Relaxed structures from a DFT study of Bi on Ge's site at the 30° Shockley partial in Ge (Fd-3m)

They can include metastable forms and reference structures, such as a clean host or a free molecule. Learned potentials proposed many of the starting structures, and made any amorphous part.

The defect in the dipole's cell (BiGe575, charge +1), relaxed in r2SCAN:
576
Lattice="21.4749 -19.7064 0.976 20.3655 19.7064 -0.8394 0 0 16.0607" pbc="T T T"
Ge 12.516 9.419 -0.334
Ge 28.769 10.256 -0.281
Ge 17.224 6.143 -0.162
Ge 26.489 6.964 -0.188
Ge 26.471 9.414 -0.198
Ge 14.857 10.225 -0.211
Ge 14.888 12.693 -0.183
Ge 21.936 2.858 -0.051
Ge 17.277 3.685 -0.093
Ge 24.238 3.686 -0.077
Ge 24.185 6.139 -0.135
Ge 19.545 6.957 -0.134
Ge 19.527 9.415 -0.149
Ge 21.846 10.232 -0.146
Ge 21.855 12.69 -0.116
Ge 17.226 13.511 -0.123
Ge 24.17 13.512 -0.144
Ge 24.208 15.969 -0.078
Ge 17.291 15.972 -0.043
Ge 19.63 16.805 -0.022
Ge 19.739 -0.418 0.087
Ge 15.197 0.404 0.073
Ge 22.037 0.403 0.066
Ge 12.933 -0.429 0.153
Ge 12.969 -2.9 0.286
Ge 26.876 -2.873 0.277
Ge 29.323 -6.956 0.43
Ge 10.747 -6.301 0.459
Ge 31.661 -6.105 0.534
Ge 10.741 -3.895 0.458
Ge 31.666 -3.611 0.486
Ge 8.41 -7.02 0.582
Ge 6.143 -2.895 0.699
Ge 34.04 -2.843 0.879
Ge 6.206 -0.41 0.875
Ge 3.951 0.428 0.973
Ge 41.316 -0.43 1.112
Ge 39.038 0.418 1.18
Ge 4.236 2.886 1.202
Ge 34.26 -0.393 1.348
Ge 6.605 3.687 1.282
Ge 6.649 6.154 1.369
Ge 34.567 3.775 1.499
Ge 34.587 6.214 1.54
Ge 8.998 6.938 1.581
Ge 11.348 10.264 1.644
Ge 32.264 3.006 1.734
Ge 13.712 6.135 1.748
Ge 29.947 7.031 1.685
Ge 29.939 9.466 1.7
Ge 9.6 -0.654 1.791
Ge 11.434 2.81 1.753
Ge 13.754 3.669 1.832
Ge 27.66 6.163 1.81
Ge 16.041 6.954 1.83
Ge 16.033 9.416 1.81
Ge 25.312 10.228 1.819
Ge 25.314 12.677 1.843
Ge 18.454 2.861 1.939
Ge 25.407 2.866 1.932
Ge 20.766 3.68 1.944
Ge 27.697 3.709 1.874
Ge 20.711 6.136 1.884
Ge 23.023 6.955 1.873
Ge 23.002 9.409 1.858
Ge 18.361 10.233 1.856
Ge 18.38 12.694 1.887
Ge 20.706 13.514 1.902
Ge 30.088 -0.399 2.044
Ge 25.524 0.41 2.035
Ge 20.761 15.972 1.977
Ge 23.082 16.805 1.955
Ge 16.282 -0.42 2.134
Ge 23.231 -0.421 2.069
Ge 11.748 0.383 2.133
Ge 18.581 0.407 2.092
Ge 18.776 -16.815 2.193
Ge 21.097 -15.984 2.171
Ge 21.143 -13.526 2.247
Ge 21.06 -3.693 2.212
Ge 16.419 -2.875 2.226
Ge 23.371 -2.875 2.218
Ge 16.53 -12.684 2.305
Ge 23.468 -12.708 2.264
Ge 16.526 -10.234 2.332
Ge 23.481 -10.247 2.297
Ge 18.838 -9.419 2.292
Ge 25.81 -9.435 2.345
Ge 18.811 -6.965 2.28
Ge 25.794 -6.972 2.325
Ge 14.172 -6.163 2.346
Ge 21.123 -6.148 2.27
Ge 14.127 -3.71 2.292
Ge 28.076 -3.687 2.327
Ge 28.123 -6.152 2.408
Ge 9.582 -3.01 2.432
Ge 30.397 -2.828 2.41
Ge 32.238 0.645 2.358
Ge 30.493 -10.282 2.513
Ge 11.895 -9.454 2.458
Ge 11.881 -7.017 2.48
Ge 32.845 -6.957 2.577
Ge 7.255 -6.215 2.609
Ge 7.278 -3.778 2.652
Ge 35.194 -6.17 2.783
Ge 7.581 0.376 2.799
Ge 35.243 -3.702 2.869
Ge 37.613 -2.899 2.944
Ge 2.844 -0.429 2.976
Ge 0.564 0.416 3.037
Ge 37.902 -0.44 3.167
Ge 35.645 0.401 3.263
Ge 7.803 2.823 3.271
Ge 35.705 2.886 3.447
Ge 10.177 6.08 3.625
Ge 33.429 7.016 3.567
Ge 10.173 3.583 3.686
Ge 31.094 3.892 3.7
Ge 31.091 6.3 3.693
Ge 12.512 6.936 3.727
Ge 12.517 9.42 3.681
Ge 28.783 10.248 3.736
Ge 26.498 6.973 3.826
Ge 26.475 9.423 3.817
Ge 14.854 10.235 3.803
Ge 14.878 12.707 3.829
Ge 14.947 2.854 3.885
Ge 28.867 2.893 3.871
Ge 17.27 3.677 3.925
Ge 24.244 3.685 3.936
Ge 17.218 6.136 3.855
Ge 24.194 6.141 3.879
Ge 19.54 6.954 3.883
Ge 19.527 9.413 3.865
Ge 21.846 10.233 3.869
Ge 21.863 12.691 3.897
Ge 17.218 13.514 3.897
Ge 24.181 13.513 3.869
Ge 24.231 15.971 3.932
Ge 28.897 0.422 4.014
Ge 21.942 2.861 3.963
Ge 17.276 15.975 3.976
Ge 19.613 16.805 3.997
Ge 19.782 -0.416 4.091
Ge 26.632 -0.417 4.084
Ge 15.07 0.401 4.122
Ge 22.077 0.407 4.071
Ge 22.229 -16.818 4.17
Ge 17.642 -15.978 4.223
Ge 24.566 -15.986 4.194
Ge 17.59 -3.696 4.234
Ge 24.553 -3.699 4.249
Ge 19.891 -2.871 4.207
Ge 12.764 -0.455 4.232
Ge 17.675 -13.521 4.292
Ge 24.623 -13.526 4.274
Ge 19.991 -12.701 4.264
Ge 26.962 -12.715 4.342
Ge 19.994 -10.243 4.296
Ge 15.368 -9.42 4.349
Ge 22.314 -9.427 4.3
Ge 15.344 -6.971 4.341
Ge 22.29 -6.969 4.287
Ge 24.612 -6.156 4.316
Ge 17.649 -6.15 4.288
Ge 12.97 -2.902 4.308
Ge 26.867 -2.865 4.291
Ge 13.068 -10.259 4.431
Ge 26.986 -10.246 4.367
Ge 29.333 -6.951 4.442
Ge 29.326 -9.434 4.49
Ge 10.699 -6.17 4.484
Ge 31.673 -6.099 4.541
Ge 10.683 -3.708 4.49
Ge 31.687 -3.604 4.48
Ge 8.405 -7.014 4.601
Ge 6.188 -2.925 4.706
Ge 6.408 -0.459 4.822
Ge 34.078 -2.859 4.873
Ge 4.11 0.408 4.938
Ge 32.313 0.639 4.93
Ge 34.453 -0.425 5.242
Ge 41.242 -0.429 5.164
Ge 38.959 0.415 5.232
Ge 4.261 2.877 5.205
Ge 6.62 3.679 5.277
Ge 6.659 6.15 5.373
Ge 34.589 3.781 5.473
Ge 34.595 6.217 5.546
Ge 32.294 2.994 5.599
Ge 9.004 6.938 5.591
Ge 29.945 7.029 5.734
Ge 29.94 9.464 5.736
Ge 11.347 10.268 5.658
Ge 11.403 2.793 5.783
Ge 13.701 6.123 5.768
Ge 27.657 6.162 5.828
Ge 16.034 6.946 5.845
Ge 16.03 9.411 5.819
Ge 25.31 10.225 5.836
Ge 30.266 -0.368 5.932
Ge 13.736 3.652 5.853
Ge 27.696 3.709 5.871
Ge 20.713 6.137 5.897
Ge 23.024 6.955 5.884
Ge 23 9.408 5.873
Ge 18.36 10.228 5.869
Ge 18.384 12.689 5.896
Ge 25.308 12.674 5.866
Ge 20.71 13.513 5.913
Ge 18.459 2.862 5.952
Ge 25.405 2.868 5.952
Ge 20.768 3.682 5.958
Ge 20.768 15.972 5.981
Ge 23.093 16.807 5.96
Ge 16.318 -0.422 6.1
Ge 23.211 -0.421 6.11
Ge 18.605 0.408 6.075
Ge 25.499 0.412 6.081
Ge 18.763 -16.817 6.212
Ge 21.087 -15.983 6.192
Ge 21.059 -3.693 6.228
Ge 16.423 -2.877 6.232
Ge 23.369 -2.874 6.234
Ge 21.138 -13.524 6.265
Ge 16.535 -12.681 6.313
Ge 23.464 -12.702 6.282
Ge 16.528 -10.232 6.346
Ge 23.482 -10.241 6.312
Ge 18.839 -9.417 6.309
Ge 18.809 -6.964 6.299
Ge 25.804 -6.961 6.339
Ge 21.122 -6.148 6.288
Ge 14.132 -3.713 6.312
Ge 28.099 -3.665 6.332
Ge 11.574 0.357 6.256
Ge 11.896 -9.46 6.442
Ge 25.813 -9.427 6.362
Ge 11.886 -7.024 6.442
Ge 14.178 -6.167 6.354
Ge 28.137 -6.136 6.417
Ge 30.433 -2.804 6.401
Ge 30.495 -10.282 6.526
Ge 32.84 -6.952 6.592
Ge 7.246 -6.219 6.633
Ge 9.55 -2.998 6.582
Ge 7.255 -3.784 6.703
Ge 35.187 -6.167 6.806
Ge 35.235 -3.697 6.894
Ge 2.912 -0.426 6.929
Ge 7.395 0.414 6.925
Ge 37.596 -2.892 6.969
Ge 0.629 0.417 6.998
Ge 37.772 -0.423 7.223
Ge 9.53 -0.647 7.258
Ge 35.479 0.45 7.323
Ge 7.767 2.847 7.305
Ge 35.668 2.916 7.463
Ge 10.168 6.085 7.644
Ge 33.433 7.018 7.575
Ge 10.155 3.591 7.708
Ge 31.143 3.725 7.673
Ge 31.135 6.183 7.689
Ge 12.506 6.937 7.744
Ge 12.516 9.421 7.695
Ge 28.767 10.26 7.748
Ge 26.489 6.963 7.841
Ge 26.471 9.414 7.833
Ge 14.857 10.227 7.814
Ge 14.888 12.695 7.834
Ge 29.047 0.448 7.94
Ge 14.962 2.853 7.897
Ge 28.863 2.897 7.873
Ge 17.276 3.686 7.938
Ge 17.224 6.143 7.869
Ge 24.184 6.14 7.895
Ge 19.545 6.958 7.898
Ge 19.527 9.415 7.882
Ge 21.846 10.233 7.886
Ge 21.855 12.691 7.915
Ge 17.226 13.511 7.904
Ge 24.169 13.513 7.887
Ge 21.936 2.859 7.979
Ge 24.239 3.687 7.951
Ge 17.291 15.972 7.979
Ge 24.208 15.97 7.953
Ge 19.63 16.806 8.004
Ge 19.736 -0.419 8.117
Ge 26.744 -0.415 8.056
Ge 15.196 0.405 8.104
Ge 22.032 0.404 8.093
Ge 22.242 -16.818 8.176
Ge 17.625 -15.98 8.24
Ge 24.579 -15.989 8.198
Ge 19.883 -2.872 8.223
Ge 12.933 -0.429 8.184
Ge 17.666 -13.521 8.307
Ge 24.629 -13.527 8.281
Ge 19.985 -12.702 8.281
Ge 19.995 -10.243 8.311
Ge 22.316 -9.425 8.316
Ge 22.296 -6.966 8.301
Ge 24.619 -6.151 8.329
Ge 17.638 -6.149 8.305
Ge 17.581 -3.694 8.25
Ge 24.56 -3.691 8.26
Ge 12.969 -2.9 8.317
Ge 26.882 -2.866 8.297
Ge 26.969 -12.723 8.351
Ge 26.988 -10.251 8.38
Ge 13.051 -10.241 8.446
Ge 15.362 -9.426 8.364
Ge 15.333 -6.976 8.359
Ge 29.325 -9.435 8.504
Ge 29.328 -6.95 8.457
Ge 10.747 -6.301 8.489
Ge 10.741 -3.895 8.489
Ge 31.67 -3.602 8.493
Ge 8.409 -7.017 8.613
Ge 31.665 -6.098 8.559
Ge 6.143 -2.894 8.732
Ge 34.047 -2.858 8.901
Ge 6.207 -0.409 8.907
Ge 3.951 0.428 9.004
Ge 41.317 -0.429 9.131
Ge 39.04 0.419 9.18
Ge 4.237 2.886 9.232
Ge 34.305 -0.41 9.328
Ge 6.605 3.688 9.312
Ge 6.65 6.155 9.399
Ge 34.576 3.78 9.512
Ge 34.59 6.218 9.564
Ge 8.998 6.939 9.611
Ge 32.263 3.041 9.723
Ge 29.95 7.026 9.693
Ge 29.941 9.462 9.723
Ge 11.347 10.266 9.674
Ge 9.6 -0.653 9.824
Ge 11.434 2.81 9.784
Ge 13.712 6.136 9.778
Ge 27.663 6.158 9.837
Ge 16.031 9.419 9.838
Ge 25.313 10.227 9.85
Ge 13.753 3.67 9.863
Ge 27.704 3.702 9.89
Ge 20.711 6.136 9.915
Ge 16.041 6.956 9.86
Ge 23.023 6.955 9.904
Ge 23.002 9.409 9.89
Ge 18.36 10.234 9.886
Ge 18.378 12.696 9.916
Ge 25.314 12.677 9.875
Ge 20.704 13.516 9.933
Ge 30.069 -0.413 10.03
Ge 25.529 0.41 10.039
Ge 18.455 2.861 9.97
Ge 25.411 2.866 9.958
Ge 20.766 3.68 9.974
Ge 20.758 15.974 10.006
Ge 23.08 16.806 9.986
Ge 23.234 -0.421 10.089
Ge 18.581 0.407 10.123
Ge 32.237 0.646 10.146
Ge 18.774 -16.815 10.217
Ge 21.095 -15.984 10.199
Ge 21.061 -3.692 10.24
Ge 23.372 -2.874 10.244
Ge 16.282 -0.42 10.165
Ge 11.748 0.383 10.164
Ge 21.143 -13.526 10.275
Ge 16.533 -12.682 10.332
Ge 23.469 -12.708 10.293
Ge 23.481 -10.247 10.326
Ge 18.839 -9.418 10.321
Ge 18.811 -6.964 10.309
Ge 21.124 -6.148 10.299
Ge 14.127 -3.71 10.322
Ge 16.419 -2.876 10.256
Ge 16.527 -10.232 10.36
Ge 25.811 -9.434 10.375
Ge 25.796 -6.971 10.354
Ge 14.172 -6.164 10.376
Ge 28.126 -6.151 10.436
Ge 28.076 -3.685 10.35
Ge 30.402 -2.833 10.425
Ge 30.493 -10.281 10.542
Ge 11.896 -9.456 10.484
Ge 11.882 -7.018 10.509
Ge 9.582 -3.01 10.463
Ge 32.844 -6.953 10.604
Ge 7.254 -6.216 10.641
Ge 7.277 -3.777 10.684
Ge 35.199 -6.185 10.807
Ge 7.58 0.375 10.831
Ge 35.257 -3.723 10.883
Ge 37.62 -2.9 10.971
Ge 2.838 -0.428 11.005
Ge 0.556 0.416 11.064
Ge 37.927 -0.44 11.175
Ge 35.674 0.413 11.253
Ge 7.802 2.823 11.302
Ge 35.701 2.897 11.472
Ge 33.433 7.018 11.593
Ge 10.173 3.584 11.717
Ge 31.083 3.903 11.704
Ge 10.177 6.08 11.655
Ge 31.089 6.313 11.71
Ge 12.516 9.421 11.712
Ge 12.511 6.937 11.758
Ge 26.477 9.42 11.846
Ge 14.854 10.234 11.834
Ge 28.786 10.241 11.763
Ge 14.948 2.854 11.915
Ge 28.859 2.895 11.904
Ge 17.217 6.137 11.885
Ge 24.196 6.139 11.908
Ge 19.54 6.954 11.913
Ge 26.501 6.969 11.853
Ge 19.526 9.413 11.896
Ge 21.845 10.233 11.9
Ge 14.878 12.705 11.862
Ge 21.861 12.692 11.927
Ge 17.217 13.514 11.928
Ge 24.179 13.513 11.899
Ge 28.869 0.419 12.007
Ge 21.944 2.86 11.992
Ge 17.27 3.678 11.955
Ge 24.246 3.684 11.963
Ge 17.274 15.976 12.01
Ge 24.228 15.972 11.963
Ge 19.611 16.806 12.028
Ge 19.787 -0.415 12.12
Ge 26.606 -0.425 12.099
Ge 22.084 0.406 12.097
Ge 22.225 -16.818 12.199
Ge 24.564 -15.987 12.224
Ge 19.893 -2.87 12.236
Ge 15.071 0.401 12.153
Ge 17.644 -15.977 12.252
Ge 17.676 -13.519 12.32
Ge 24.622 -13.526 12.304
Ge 19.992 -12.701 12.293
Ge 19.994 -10.243 12.325
Ge 22.313 -9.429 12.33
Ge 22.288 -6.971 12.316
Ge 24.609 -6.16 12.345
Ge 17.65 -6.148 12.318
Ge 17.591 -3.695 12.263
Ge 24.547 -3.702 12.277
Ge 12.97 -2.903 12.339
Ge 26.862 -2.873 12.316
Ge 12.765 -0.455 12.262
Ge 26.962 -12.716 12.372
Ge 26.985 -10.246 12.397
Ge 15.37 -9.418 12.378
Ge 15.345 -6.969 12.371
Ge 13.069 -10.258 12.46
Ge 29.326 -9.436 12.52
Ge 29.332 -6.951 12.472
Ge 10.7 -6.172 12.514
Ge 10.683 -3.71 12.521
Ge 31.683 -3.598 12.507
Ge 8.406 -7.019 12.63
Ge 31.675 -6.099 12.573
Ge 6.186 -2.925 12.737
Ge 34.104 -2.921 12.906
Ge 6.403 -0.459 12.853
Ge 4.103 0.407 12.968
Bi 32.319 0.59 12.971
Ge 41.235 -0.428 13.195
Ge 4.258 2.876 13.235
Ge 34.703 -0.538 13.287
Ge 38.949 0.415 13.266
Ge 6.618 3.678 13.307
Ge 6.658 6.148 13.403
Ge 34.624 3.813 13.514
Ge 34.608 6.247 13.579
Ge 9.003 6.937 13.621
Ge 32.29 3.186 13.675
Ge 11.346 10.265 13.689
Ge 11.403 2.792 13.814
Ge 13.701 6.123 13.798
Ge 29.949 7.022 13.767
Ge 29.942 9.459 13.766
Ge 13.736 3.652 13.883
Ge 27.691 3.709 13.905
Ge 20.714 6.136 13.926
Ge 27.657 6.163 13.86
Ge 16.034 6.947 13.876
Ge 23.026 6.954 13.914
Ge 16.029 9.412 13.852
Ge 23.001 9.407 13.902
Ge 18.359 10.228 13.9
Ge 25.311 10.224 13.865
Ge 18.383 12.69 13.928
Ge 25.308 12.673 13.895
Ge 20.709 13.514 13.943
Ge 30.034 -0.47 14.025
Ge 18.46 2.862 13.982
Ge 25.402 2.866 13.983
Ge 20.77 3.681 13.987
Ge 20.766 15.973 14.013
Ge 23.09 16.807 13.991
Ge 16.321 -0.422 14.13
Ge 23.214 -0.421 14.14
Ge 18.61 0.408 14.104
Ge 25.503 0.411 14.114
Ge 18.76 -16.818 14.243
Ge 21.085 -15.985 14.222
Ge 21.135 -13.526 14.295
Ge 16.549 -12.667 14.344
Ge 23.461 -12.706 14.312
Ge 23.477 -10.246 14.342
Ge 18.843 -9.412 14.339
Ge 18.811 -6.96 14.329
Ge 21.123 -6.147 14.318
Ge 14.133 -3.713 14.343
Ge 21.059 -3.692 14.259
Ge 16.424 -2.877 14.262
Ge 23.369 -2.875 14.264
Ge 11.574 0.357 14.286
Ge 16.533 -10.221 14.376
Ge 25.807 -9.437 14.393
Ge 25.791 -6.974 14.369
Ge 14.178 -6.166 14.384
Ge 28.123 -6.161 14.449
Ge 28.067 -3.696 14.365
Ge 11.897 -9.461 14.472
Ge 11.886 -7.025 14.472
Ge 30.408 -2.875 14.451
Ge 30.493 -10.283 14.557
Ge 32.839 -6.955 14.628
Ge 9.549 -2.999 14.611
Ge 7.247 -6.222 14.662
Ge 7.255 -3.786 14.732
Ge 35.189 -6.182 14.847
Ge 35.24 -3.717 14.952
Ge 37.597 -2.893 15.007
Ge 2.905 -0.425 14.961
Ge 0.62 0.416 15.034
Ge 7.394 0.413 14.954
Ge 9.53 -0.647 15.286
Ge 37.784 -0.424 15.28
Ge 7.766 2.846 15.335
Ge 35.492 0.455 15.423
Ge 35.671 2.926 15.51
Ge 33.435 7.022 15.615
Ge 10.154 3.59 15.738
Ge 10.167 6.084 15.675
Ge 31.13 6.201 15.741
Ge 31.126 3.744 15.777
Ge 12.506 6.936 15.774
Ge 14.963 2.853 15.927
Ge 28.847 2.904 15.914
Ge 26.716 -0.421 16.111
Ge 29.007 0.457 16.054
Ge 22.24 -16.818 16.207
Ge 24.577 -15.99 16.228
Ge 17.631 -15.979 16.275
Ge 17.668 -13.519 16.342
Ge 24.627 -13.529 16.312
Ge 19.986 -12.702 16.313
Ge 19.995 -10.243 16.343
Ge 22.315 -9.427 16.347
Ge 22.293 -6.968 16.332
Ge 17.639 -6.148 16.336
Ge 17.582 -3.693 16.281
Ge 24.554 -3.695 16.293
Ge 19.884 -2.872 16.254
Ge 26.968 -12.726 16.382
Ge 26.985 -10.254 16.411
Ge 15.363 -9.424 16.396
Ge 15.333 -6.974 16.39
Ge 24.615 -6.154 16.361
Ge 13.051 -10.237 16.479
Ge 29.323 -9.44 16.535
